Relaxed structures from a DFT study of these cases:
- the reaction O-H* + HfCl4 → O-HfCl3* + HCl on amorphous WO3 with 4.1 OH per nm² (a model of tungsten's native oxide)
- HfCl4 adsorbed on amorphous WO3 with 4.1 OH per nm² (a model of tungsten's native oxide)

They can include metastable forms and reference structures, such as a clean host or a free molecule. Learned potentials proposed many of the starting structures, and made any amorphous part.

A slab (Cl4H6HfO75W24), relaxed in r2SCAN+rVV10 with the first 41 atoms held:
110
Lattice="13 0 0 -6.5 11.2583 0 0 0 30" pbc="T T F"
O 9.265 6.312 6
O 4.03 7.802 6.834
O 5.082 1.396 6.901
O 6.802 7.093 6.996
W 8.525 6.497 7.505
O 9.619 2.319 7.848
W 5.19 7.299 7.954
O -4.59 11.031 8.09
O 8.461 4.839 8.161
O -3.351 7.589 8.39
W 5.209 1.922 8.495
O -0.436 8.037 8.542
O 4.078 3.421 8.591
O 6.772 2.964 8.651
O 0 2.267 8.779
O 4.562 5.848 8.786
O 1.914 5.646 9.039
W 8.707 3.062 9.056
O 5.324 8.605 9.173
O 6.236 0.538 9.312
O -2.498 9.728 9.434
O 3.776 1.086 9.534
O 7.17 6.813 9.628
W -1.751 8.041 9.59
W 3.144 4.679 9.686
W -3.952 10.958 9.659
O -5.116 9.355 10.006
O -2.032 6.262 10.066
O 8.383 1.628 10.191
O 9.856 3.882 10.182
O 2.038 3.284 10.321
W 0.402 2.379 10.408
O 1.269 0.734 10.642
W 6.707 8.163 10.662
O -0.513 4.042 10.75
W 7.045 0.512 11.014
O 11.819 1.503 11.228
O 2.555 7.682 11.188
O 1.342 10.29 11.179
O 3.686 5.254 11.292
O -0.996 8.367 11.286
O 5.688 9.828 11.327
W -1.93 4.946 11.445
O 5.284 7.297 11.645
O 5.362 0.186 11.727
O -3.506 10.402 11.766
O 9.259 5.714 12.033
O 7.771 7.875 12.189
W 5.109 11.235 12.216
O -0.995 6.101 12.439
W 3.579 7.048 12.373
O 7.247 1.64 12.518
O 3.218 1.699 12.625
O 3.459 10.988 12.705
O 10.638 3.728 12.783
W 3.875 0.162 12.935
O 0.616 2.899 12.924
W -0.723 8.16 13.184
W 8.738 6.791 13.368
O -2.698 7.651 13.438
O 0.995 8.676 13.381
O 2.379 6 13.45
O 3.573 8.459 13.577
O -1.396 9.691 13.642
O 6.079 11.236 13.688
O 7.24 5.864 14.017
O 4.648 5.852 14.097
O 5.282 0.915 14.223
W 6.773 1.897 14.339
O 8.62 2.851 14.32
O 6.056 3.485 14.314
O 1.435 11.256 14.449
W 2.383 9.767 14.479
O -3.728 10.896 14.497
W 0.714 3.254 14.614
O 9.665 5.402 14.638
W 10.157 3.662 14.666
O 10.915 1.758 14.78
O 2.593 3.501 14.79
O -0.566 7.18 14.848
O 8.237 8.162 14.847
O -0.944 4.024 14.887
W 3.085 5.323 15.107
H -1.392 6.759 15.129
H 0.468 5.857 15.348
O 3.98 10.452 15.354
O 0.44 1.71 15.466
O 1.098 5.106 15.472
W 6.091 5.47 15.461
W -4.629 9.775 15.606
W 11.803 0.45 15.665
O 1.792 9.009 15.895
O 6.721 10.42 16.089
O 7.041 1.862 16.197
O 4.457 4.692 16.189
O 2.897 6.771 16.186
O 6.135 6.959 16.264
H 2.293 7.558 16.265
H 7.157 3.487 16.588
O 9.996 3.513 16.62
O 7.196 4.482 16.579
H 7.659 1.405 16.826
H 9.355 4.137 17.014
O -3.706 9.586 17.01
O 11.478 0.986 17.285
Cl -0.196 3.6 18.066
Cl 8.793 1.038 18.408
Hf 10.741 2.528 18.656
Cl 9.526 4.387 19.447
Cl 11.474 1.558 20.619

A slab (Cl4H6HfO75W24), relaxed in r2SCAN+rVV10 with the first 41 atoms held:
110
Lattice="13 0 0 -6.5 11.2583 0 0 0 30" pbc="T T F"
O 9.265 6.312 6
O 4.03 7.802 6.834
O 5.082 1.396 6.901
O 6.802 7.093 6.996
W 8.525 6.497 7.505
O 9.619 2.319 7.848
W 5.19 7.299 7.954
O -4.59 11.031 8.09
O 8.461 4.839 8.161
O -3.351 7.589 8.39
W 5.209 1.922 8.495
O -0.436 8.037 8.542
O 4.078 3.421 8.591
O 6.772 2.964 8.651
O 0 2.267 8.779
O 4.562 5.848 8.786
O 1.914 5.646 9.039
W 8.707 3.062 9.056
O 5.324 8.605 9.173
O 6.236 0.538 9.312
O -2.498 9.728 9.434
O 3.776 1.086 9.534
O 7.17 6.813 9.628
W -1.751 8.041 9.59
W 3.144 4.679 9.686
W -3.952 10.958 9.659
O -5.116 9.355 10.006
O -2.032 6.262 10.066
O 8.383 1.628 10.191
O 9.856 3.882 10.182
O 2.038 3.284 10.321
W 0.402 2.379 10.408
O 1.269 0.734 10.642
W 6.707 8.163 10.662
O -0.513 4.042 10.75
W 7.045 0.512 11.014
O 11.819 1.503 11.228
O 2.555 7.682 11.188
O 1.342 10.29 11.179
O 3.686 5.254 11.292
O -0.996 8.367 11.286
O 5.688 9.837 11.312
W -1.928 4.934 11.448
O 5.278 7.298 11.644
O 5.362 0.178 11.733
O -3.513 10.398 11.794
O 9.228 5.739 12.005
O 7.758 7.894 12.193
W 5.133 11.235 12.228
W 3.577 7.041 12.37
O 7.23 1.66 12.501
O -1.015 6.111 12.451
O 3.24 1.693 12.626
O 3.48 10.961 12.715
O 0.637 2.828 12.845
O 10.616 3.734 12.757
W 3.892 0.155 12.939
W -0.721 8.156 13.191
W 8.737 6.786 13.348
O 0.993 8.684 13.342
O 2.364 6.002 13.462
O -2.726 7.668 13.486
O 3.573 8.446 13.575
O -1.404 9.689 13.648
O 6.137 11.19 13.677
O 7.226 5.914 14.046
O 4.642 5.852 14.105
O 5.305 0.938 14.223
W 6.797 1.92 14.328
O 8.623 2.851 14.319
O 6.085 3.508 14.34
W 2.389 9.774 14.445
O 1.424 11.257 14.425
W 0.712 3.252 14.528
O -3.733 10.924 14.544
O 10.946 1.753 14.629
O 9.629 5.411 14.598
O 2.592 3.503 14.713
W 10.145 3.691 14.688
O -0.92 4.062 14.766
O 8.146 8.277 14.82
O -0.535 7.217 14.862
W 3.075 5.312 15.105
H -1.354 6.931 15.304
O 3.967 10.458 15.338
H 0.461 5.788 15.422
O 0.43 1.773 15.48
O 1.094 5.041 15.532
W 6.08 5.492 15.48
W 11.747 0.504 15.646
W -4.67 9.829 15.62
O 1.801 8.998 15.856
O 6.725 10.487 16.133
O 7.093 1.838 16.212
O 4.44 4.679 16.186
O 2.865 6.75 16.198
H 2.265 7.544 16.246
O 6.078 6.978 16.292
O 10.134 3.483 16.526
O 7.175 4.529 16.613
H 7.101 1.005 16.704
H 7.267 3.552 16.666
Cl -0.908 10.478 16.96
H 10.524 2.786 17.086
O -3.725 9.555 17.063
O 11.34 1.07 17.206
Cl -2.67 6.756 17.249
Hf -1.993 8.807 18.221
Cl -0.028 7.937 19.131
Cl -3.089 9.48 20.141

A slab (Cl4H6HfO75W24), relaxed in r2SCAN+rVV10 with the first 41 atoms held:
110
Lattice="13 0 0 -6.5 11.2583 0 0 0 30" pbc="T T F"
O 9.265 6.312 6
O 4.03 7.802 6.834
O 5.082 1.396 6.901
O 6.802 7.093 6.996
W 8.525 6.497 7.505
O 9.619 2.319 7.848
W 5.19 7.299 7.954
O -4.59 11.031 8.09
O 8.461 4.839 8.161
O -3.351 7.589 8.39
W 5.209 1.922 8.495
O -0.436 8.037 8.542
O 4.078 3.421 8.591
O 6.772 2.964 8.651
O 0 2.267 8.779
O 4.562 5.848 8.786
O 1.914 5.646 9.039
W 8.707 3.062 9.056
O 5.324 8.605 9.173
O 6.236 0.538 9.312
O -2.498 9.728 9.434
O 3.776 1.086 9.534
O 7.17 6.813 9.628
W -1.751 8.041 9.59
W 3.144 4.679 9.686
W -3.952 10.958 9.659
O -5.116 9.355 10.006
O -2.032 6.262 10.066
O 8.383 1.628 10.191
O 9.856 3.882 10.182
O 2.038 3.284 10.321
W 0.402 2.379 10.408
O 1.269 0.734 10.642
W 6.707 8.163 10.662
O -0.513 4.042 10.75
W 7.045 0.512 11.014
O 11.819 1.503 11.228
O 2.555 7.682 11.188
O 1.342 10.29 11.179
O 3.686 5.254 11.292
O -0.996 8.367 11.286
O 5.689 9.831 11.337
W -1.925 4.94 11.444
O 5.254 7.303 11.634
O 5.368 0.172 11.737
O -3.507 10.383 11.792
O 9.209 5.703 11.956
O 7.726 7.861 12.188
W 5.121 11.242 12.226
O -1.009 6.112 12.441
W 3.571 7.048 12.383
O 7.249 1.649 12.517
O 3.228 1.68 12.594
O 3.46 11.012 12.719
O 10.632 3.754 12.779
W 3.89 0.153 12.93
O 0.549 2.734 12.871
W -0.718 8.193 13.178
W 8.774 6.756 13.315
O -2.748 7.726 13.308
O 1 8.779 13.33
O 2.314 6.071 13.522
O 3.586 8.483 13.556
O 12.594 0.001 13.69
O -1.401 9.705 13.705
O 7.24 5.913 14.049
O 4.618 5.862 14.089
O 5.286 0.956 14.218
W 6.788 1.913 14.336
O 6.106 3.512 14.326
O 8.647 2.88 14.395
O 2.554 3.569 14.448
W 2.388 9.807 14.417
O 7.933 0.045 14.47
W 0.705 3.214 14.539
O 9.694 5.464 14.523
O -3.733 10.93 14.538
W 10.181 3.696 14.707
O 10.976 1.876 14.85
O -0.82 4.21 14.757
H -0.859 6.26 14.777
O -0.615 7.203 14.777
O 8.204 8.268 14.802
W 3.033 5.304 15.113
O 3.984 10.513 15.317
W 6.058 5.522 15.435
O 0.473 1.747 15.523
W -4.618 9.802 15.617
W 11.789 0.486 15.726
O 1.854 9.023 15.841
O 1.285 4.7 15.981
O 4.409 4.657 16.138
O 6.771 10.44 16.114
O 7.021 1.846 16.231
O 2.795 6.752 16.184
H 2.229 7.571 16.221
O 6.035 7.007 16.252
H 0.702 5.317 16.456
O 10.142 3.82 16.551
O 7.101 4.548 16.617
H 7.181 1.022 16.708
H 7.162 3.569 16.679
Cl -0.759 10.194 16.943
O -3.622 9.509 17.04
H 10.09 4.64 17.084
O 11.456 0.855 17.341
Cl -3.503 6.636 17.521
Hf -1.986 8.448 17.958
Cl -0.15 6.942 18.052
Cl -2.309 9.056 20.143

A slab (Cl4H6HfO75W24), relaxed in r2SCAN+rVV10 with the first 41 atoms held:
110
Lattice="13 0 0 -6.5 11.2583 0 0 0 30" pbc="T T F"
O 9.265 6.312 6
O 4.03 7.802 6.834
O 5.082 1.396 6.901
O 6.802 7.093 6.996
W 8.525 6.497 7.505
O 9.619 2.319 7.848
W 5.19 7.299 7.954
O -4.59 11.031 8.09
O 8.461 4.839 8.161
O -3.351 7.589 8.39
W 5.209 1.922 8.495
O -0.436 8.037 8.542
O 4.078 3.421 8.591
O 6.772 2.964 8.651
O 0 2.267 8.779
O 4.562 5.848 8.786
O 1.914 5.646 9.039
W 8.707 3.062 9.056
O 5.324 8.605 9.173
O 6.236 0.538 9.312
O -2.498 9.728 9.434
O 3.776 1.086 9.534
O 7.17 6.813 9.628
W -1.751 8.041 9.59
W 3.144 4.679 9.686
W -3.952 10.958 9.659
O -5.116 9.355 10.006
O -2.032 6.262 10.066
O 8.383 1.628 10.191
O 9.856 3.882 10.182
O 2.038 3.284 10.321
W 0.402 2.379 10.408
O 1.269 0.734 10.642
W 6.707 8.163 10.662
O -0.513 4.042 10.75
W 7.045 0.512 11.014
O 11.819 1.503 11.228
O 2.555 7.682 11.188
O 1.342 10.29 11.179
O 3.686 5.254 11.292
O -0.996 8.367 11.286
O 5.68 9.836 11.316
W -1.926 4.948 11.431
O 5.274 7.313 11.644
O 5.377 0.15 11.742
O -3.496 10.367 11.771
O 9.254 5.693 12.024
O 7.77 7.868 12.189
W 5.11 11.241 12.21
O -0.988 6.096 12.427
W 3.572 7.063 12.391
O 7.25 1.653 12.509
O 3.221 1.658 12.584
O 3.454 11.019 12.709
O 0.536 2.718 12.812
O 10.654 3.71 12.765
W 3.882 0.134 12.932
W -0.702 8.176 13.181
O -2.69 7.671 13.344
O 1.022 8.805 13.319
W 8.768 6.792 13.353
O 2.295 6.119 13.511
O 3.601 8.507 13.555
O -1.384 9.68 13.723
O 6.091 11.223 13.68
O 7.248 5.887 14.013
O 4.601 5.873 14.057
O 5.277 0.944 14.217
W 6.766 1.922 14.326
O 8.661 2.858 14.334
O 6.076 3.52 14.264
O 2.556 3.614 14.305
W 2.352 9.806 14.41
O 7.941 0.064 14.463
W 0.73 3.178 14.487
O -3.716 10.893 14.505
W 10.2 3.656 14.631
O 9.702 5.395 14.604
O -0.497 7.165 14.745
O 11.036 1.829 14.759
O -0.799 4.163 14.766
H -0.735 6.222 14.774
O -4.7 8.147 14.867
W 3.018 5.303 15.083
O 3.991 10.526 15.34
O 0.555 1.685 15.429
W 6.048 5.514 15.398
W 11.842 0.439 15.645
W -4.601 9.766 15.616
O 1.819 9.049 15.848
O 1.348 4.58 15.973
O 4.4 4.66 16.103
O 6.733 10.404 16.077
O 7.015 1.925 16.187
O 2.737 6.738 16.162
O 6.039 7.005 16.202
H 2.184 7.564 16.192
O 10.117 3.537 16.593
H 7.11 3.552 16.598
O 7.106 4.545 16.566
H 0.763 4.969 16.643
H 7.625 1.423 16.793
H 9.626 4.262 17.025
O -3.694 9.608 17.033
O 11.554 1.023 17.262
Cl 8.82 0.832 18.217
Cl -0.331 3.705 18.372
Hf 10.65 2.423 18.652
Cl 9.243 4.174 19.381
Cl 11.288 1.413 20.626

A slab (Cl4H6HfO75W24), relaxed in r2SCAN+rVV10 with the first 41 atoms held:
110
Lattice="13 0 0 -6.5 11.2583 0 0 0 30" pbc="T T F"
O 9.265 6.312 6
O 4.03 7.802 6.834
O 5.082 1.396 6.901
O 6.802 7.093 6.996
W 8.525 6.497 7.505
O 9.619 2.319 7.848
W 5.19 7.299 7.954
O -4.59 11.031 8.09
O 8.461 4.839 8.161
O -3.351 7.589 8.39
W 5.209 1.922 8.495
O -0.436 8.037 8.542
O 4.078 3.421 8.591
O 6.772 2.964 8.651
O 0 2.267 8.779
O 4.562 5.848 8.786
O 1.914 5.646 9.039
W 8.707 3.062 9.056
O 5.324 8.605 9.173
O 6.236 0.538 9.312
O -2.498 9.728 9.434
O 3.776 1.086 9.534
O 7.17 6.813 9.628
W -1.751 8.041 9.59
W 3.144 4.679 9.686
W -3.952 10.958 9.659
O -5.116 9.355 10.006
O -2.032 6.262 10.066
O 8.383 1.628 10.191
O 9.856 3.882 10.182
O 2.038 3.284 10.321
W 0.402 2.379 10.408
O 1.269 0.734 10.642
W 6.707 8.163 10.662
O -0.513 4.042 10.75
W 7.045 0.512 11.014
O 11.819 1.503 11.228
O 2.555 7.682 11.188
O 1.342 10.29 11.179
O 3.686 5.254 11.292
O -0.996 8.367 11.286
O 5.683 9.829 11.311
W -1.931 4.931 11.45
O 5.281 7.287 11.635
O 5.363 0.19 11.729
O -3.508 10.396 11.782
O 9.224 5.742 12.025
O 7.744 7.903 12.213
W 5.124 11.233 12.218
O -1.016 6.109 12.445
W 3.58 7.038 12.366
O 7.25 1.639 12.519
O 3.239 1.69 12.623
O 3.472 10.967 12.718
O 0.648 2.846 12.818
O 10.603 3.743 12.768
W 3.892 0.152 12.932
W -0.711 8.164 13.182
W 8.74 6.806 13.356
O -2.726 7.697 13.449
O 1.002 8.67 13.359
O 2.386 6.005 13.469
O 3.598 8.452 13.561
O -1.38 9.702 13.643
O 6.125 11.212 13.663
O 4.666 5.844 14.118
O 7.26 5.904 14.081
O 5.301 0.933 14.23
W 6.797 1.902 14.343
O 6.091 3.494 14.341
O 8.616 2.892 14.367
W 2.427 9.777 14.446
O 1.432 11.24 14.442
W 0.724 3.266 14.502
O -3.724 10.905 14.52
O 9.687 5.462 14.643
O 10.93 1.775 14.661
O 2.602 3.5 14.694
W 10.152 3.714 14.709
O -0.906 4.08 14.746
O -0.576 7.176 14.835
O 8.195 8.279 14.881
W 3.103 5.298 15.111
H -1.394 6.709 15.065
O 3.989 10.471 15.334
O 0.416 1.785 15.435
H 0.494 5.799 15.415
O 1.115 5.044 15.527
W 6.097 5.465 15.497
W 11.768 0.523 15.65
W -4.629 9.849 15.657
O 1.87 8.967 15.851
O 6.739 10.489 16.112
O 7.066 1.789 16.224
O 4.453 4.644 16.19
O 2.897 6.725 16.22
H 2.33 7.548 16.23
O 6.09 6.944 16.32
O 10.181 3.522 16.55
O 7.174 4.489 16.635
H 7.001 0.956 16.719
H 7.239 3.511 16.706
Cl -0.684 10.1 16.972
H 10.538 2.797 17.097
O -3.659 9.602 17.094
O 11.369 1.071 17.218
Cl 2.645 1.313 17.474
Hf -2.399 10.931 18.356
Cl 5.491 1.213 19.434
Cl -3.08 9.669 20.172

A slab (Cl3H5HfO75W24), relaxed in r2SCAN+rVV10 with the first 41 atoms held:
108
Lattice="13 0 0 -6.5 11.2583 0 0 0 30" pbc="T T F"
O 9.265 6.312 6
O 4.03 7.802 6.834
O 5.082 1.396 6.901
O 6.802 7.093 6.996
W 8.525 6.497 7.505
O 9.619 2.319 7.848
W 5.19 7.299 7.954
O -4.59 11.031 8.09
O 8.461 4.839 8.161
O -3.351 7.589 8.39
W 5.209 1.922 8.495
O -0.436 8.037 8.542
O 4.078 3.421 8.591
O 6.772 2.964 8.651
O 0 2.267 8.779
O 4.562 5.848 8.786
O 1.914 5.646 9.039
W 8.707 3.062 9.056
O 5.324 8.605 9.173
O 6.236 0.538 9.312
O -2.498 9.728 9.434
O 3.776 1.086 9.534
O 7.17 6.813 9.628
W -1.751 8.041 9.59
W 3.144 4.679 9.686
W -3.952 10.958 9.659
O -5.116 9.355 10.006
O -2.032 6.262 10.066
O 8.383 1.628 10.191
O 9.856 3.882 10.182
O 2.038 3.284 10.321
W 0.402 2.379 10.408
O 1.269 0.734 10.642
W 6.707 8.163 10.662
O -0.513 4.042 10.75
W 7.045 0.512 11.014
O 11.819 1.503 11.228
O 2.555 7.682 11.188
O 1.342 10.29 11.179
O 3.686 5.254 11.292
O -0.996 8.367 11.286
O 5.686 9.841 11.31
W -1.933 4.934 11.455
O 5.275 7.302 11.644
O 5.372 0.187 11.737
O -3.502 10.406 11.773
O 9.242 5.737 12.022
O 7.754 7.882 12.193
W 5.123 11.236 12.222
O -1.002 6.109 12.442
W 3.576 7.038 12.369
O 7.254 1.65 12.522
O 3.245 1.702 12.624
O 3.473 10.96 12.706
O 10.627 3.747 12.777
W 3.88 0.159 12.942
O 0.629 2.833 12.865
W -0.73 8.153 13.178
W 8.741 6.796 13.367
O -2.705 7.674 13.432
O 0.996 8.676 13.378
O 2.366 6.002 13.462
O 3.573 8.444 13.582
O -1.389 9.693 13.642
O 6.128 11.188 13.68
O 7.245 5.867 14.026
O 4.648 5.839 14.089
O 5.304 0.914 14.231
W 6.796 1.891 14.338
O 6.079 3.477 14.345
O 7.944 0.002 14.444
O 8.637 2.863 14.359
W 2.37 9.752 14.45
W 0.72 3.25 14.546
O -3.724 10.92 14.507
O 10.968 1.737 14.624
O 9.677 5.443 14.639
O 2.599 3.503 14.714
W 10.157 3.696 14.721
O -0.912 4.063 14.804
O -0.574 7.174 14.841
O 8.206 8.202 14.83
W 3.087 5.308 15.102
H -1.391 6.711 15.081
O 3.983 10.449 15.326
H 0.484 5.797 15.424
O 0.446 1.763 15.482
O 1.11 5.047 15.546
W 6.091 5.481 15.46
W 11.776 0.463 15.602
W -4.651 9.804 15.604
O 1.805 9.02 15.891
O 6.715 10.477 16.115
O 7.069 1.837 16.226
O 4.447 4.679 16.181
O 2.889 6.76 16.186
O 6.098 6.973 16.26
H 2.281 7.54 16.253
O 10.161 3.451 16.545
H 7.205 3.524 16.644
O 7.166 4.509 16.599
H 7.518 1.176 16.776
O -3.728 9.592 17.006
O 11.346 1.066 17.186
Hf 10.292 2.609 18.338
Cl 8.796 0.805 18.713
Cl -0.677 2.9 19.439
Cl 9.037 4.257 19.404

A slab (H6O75W24), relaxed in r2SCAN+rVV10 with the first 41 atoms held:
105
Lattice="13 0 0 -6.5 11.2583 0 0 0 30" pbc="T T F"
O 9.265 6.312 6
O 4.03 7.802 6.834
O 5.082 1.396 6.901
O 6.802 7.093 6.996
W 8.525 6.497 7.505
O 9.619 2.319 7.848
W 5.19 7.299 7.954
O -4.59 11.031 8.09
O 8.461 4.839 8.161
O -3.351 7.589 8.39
W 5.209 1.922 8.495
O -0.436 8.037 8.542
O 4.078 3.421 8.591
O 6.772 2.964 8.651
O 0 2.267 8.779
O 4.562 5.848 8.786
O 1.914 5.646 9.039
W 8.707 3.062 9.056
O 5.324 8.605 9.173
O 6.236 0.538 9.312
O -2.498 9.728 9.434
O 3.776 1.086 9.534
O 7.17 6.813 9.628
W -1.751 8.041 9.59
W 3.144 4.679 9.686
W -3.952 10.958 9.659
O -5.116 9.355 10.006
O -2.032 6.262 10.066
O 8.383 1.628 10.191
O 9.856 3.882 10.182
O 2.038 3.284 10.321
W 0.402 2.379 10.408
O 1.269 0.734 10.642
W 6.707 8.163 10.662
O -0.513 4.042 10.75
W 7.045 0.512 11.014
O 11.819 1.503 11.228
O 2.555 7.682 11.188
O 1.342 10.29 11.179
O 3.686 5.254 11.292
O -0.996 8.367 11.286
O 5.702 9.821 11.369
W -1.934 4.937 11.46
O 5.26 7.288 11.634
O 5.372 0.194 11.739
O -3.502 10.406 11.772
O 9.234 5.725 11.986
O 7.724 7.853 12.193
W 5.107 11.244 12.228
O -0.999 6.11 12.44
W 3.579 7.04 12.367
O 7.253 1.658 12.521
O 3.236 1.697 12.645
O 3.451 10.989 12.724
O 10.632 3.761 12.8
W 3.879 0.151 12.945
O 0.611 2.853 12.941
W -0.718 8.171 13.173
O -2.721 7.711 13.347
W 8.77 6.773 13.356
O 1 8.681 13.376
O 2.386 5.988 13.481
O 3.574 8.45 13.579
O 12.557 0.072 13.697
O -1.378 9.708 13.653
O 7.245 5.85 14.04
O 4.658 5.847 14.119
O 5.304 0.92 14.235
W 6.799 1.883 14.332
O 8.621 2.904 14.34
O 6.075 3.467 14.393
O 7.943 0.011 14.462
W 2.413 9.779 14.462
O -3.714 10.905 14.512
W 0.709 3.253 14.621
O 9.696 5.484 14.566
W 10.154 3.689 14.749
O 2.586 3.495 14.801
O -0.624 7.167 14.822
O 8.243 8.169 14.839
O -0.933 4.059 14.882
O 10.868 1.835 14.962
H -1.426 6.647 14.991
W 3.091 5.316 15.125
O 3.976 10.461 15.338
H 0.47 5.826 15.406
O 1.097 5.079 15.546
W 6.106 5.477 15.464
O 0.399 1.778 15.582
W -4.626 9.772 15.605
W 11.778 0.469 15.78
O 1.819 8.998 15.873
O 6.734 10.43 16.077
O 7.099 1.81 16.233
O 4.459 4.687 16.202
O 2.894 6.755 16.224
H 2.307 7.563 16.225
O 6.142 6.957 16.285
H 7.609 1.103 16.642
H 7.172 3.498 16.634
O 9.932 3.823 16.598
O 7.191 4.486 16.636
H 9.179 4.294 16.991
O -3.713 9.578 17.021
O 11.424 0.78 17.404
